Relaxed surfaces of Zr6IrTe2 (P-62m)

Miller indices refer to the conventional cell with roughly a = 7.8 Å, c = 3.8 Å. A slab's termination, or an adsorbate's site, needn't be the most stable one. Unless it was free, the lattice is the bulk crystal's, which may come from another functional.

A (10-10) slab with Te2 beyond the crystal's formula (Ir2Te6Zr12), relaxed in r2SCAN:
20
Lattice="3.7009 0 0 0 7.8216 0 0 0 30.8053" pbc="T T F"
Te 1.85 3.597 7.654
Zr 0 2.237 9.431
Te 1.85 7.769 9.791
Zr 1.85 4.852 10.259
Ir 0 4.025 11.923
Zr 1.85 2.028 12.019
Zr 0 7.171 12.099
Zr 1.85 4.955 13.665
Te 1.85 0.073 14.308
Zr 0 2.388 14.763
Zr 0 6.299 16.042
Te 1.85 3.984 16.497
Zr 1.85 1.044 17.14
Zr 0 3.26 18.706
Zr 1.85 5.939 18.787
Ir 0 0.114 18.882
Zr 1.85 0.942 20.546
Te 1.85 3.858 21.014
Zr 0 6.148 21.374
Te 1.85 7.508 23.151

A (10-10) slab with Te4Zr2 beyond the crystal's formula (Ir4Te12Zr26), relaxed in r2SCAN:
42
Lattice="7.4018 0 0 0 7.8216 0 0 0 30.8053" pbc="T T F"
Te 1.866 3.8 7.585
Te 5.536 3.8 7.585
Zr 3.701 6.006 8.243
Zr 3.701 2.315 9.37
Zr 0 2.403 9.371
Te 1.819 7.808 9.666
Te 5.583 7.808 9.666
Zr 1.897 4.898 10.338
Zr 5.505 4.898 10.338
Zr 1.847 1.991 11.992
Zr 5.554 1.991 11.992
Ir 0 3.97 11.977
Zr 0 7.118 12.024
Zr 3.701 7.149 11.989
Ir 3.701 3.918 12.071
Zr 1.836 4.903 13.699
Zr 5.566 4.903 13.699
Te 1.858 0.024 14.268
Te 5.544 0.024 14.268
Zr 0 2.338 14.769
Zr 3.701 2.348 14.771
Zr 0 6.249 16.037
Zr 3.701 6.259 16.035
Te 1.858 3.935 16.537
Te 5.544 3.935 16.537
Zr 1.836 0.992 17.106
Zr 5.566 0.992 17.106
Ir 3.701 0.007 18.734
Ir 0 0.059 18.828
Zr 0 3.207 18.781
Zr 3.701 3.238 18.816
Zr 1.847 5.902 18.813
Zr 5.554 5.902 18.813
Zr 1.897 0.987 20.467
Zr 5.505 0.987 20.467
Te 1.819 3.897 21.14
Te 5.583 3.897 21.14
Zr 3.701 6.226 21.435
Zr 0 6.314 21.435
Zr 3.701 2.095 22.562
Te 1.866 7.71 23.22
Te 5.536 7.71 23.22

A (10-10) slab with Te2Zr2 beyond the crystal's formula (Ir2Te6Zr14), relaxed in r2SCAN:
22
Lattice="3.7009 0 0 0 7.8216 0 0 0 30.8053" pbc="T T F"
Te 1.85 3.833 7.485
Zr 0 6.005 8.29
Zr 0 2.437 9.387
Te 1.85 0.075 9.619
Zr 1.85 4.916 10.358
Zr 1.85 1.971 11.998
Zr 0 7.121 11.974
Ir 0 3.923 12.053
Zr 1.85 4.884 13.706
Te 1.85 0.005 14.26
Zr 0 2.326 14.772
Zr 0 6.237 16.033
Te 1.85 3.915 16.546
Zr 1.85 0.973 17.1
Ir 0 0.012 18.752
Zr 0 3.21 18.831
Zr 1.85 5.882 18.807
Zr 1.85 1.006 20.448
Te 1.85 3.986 21.186
Zr 0 6.348 21.418
Zr 0 2.094 22.516
Te 1.85 7.744 23.32
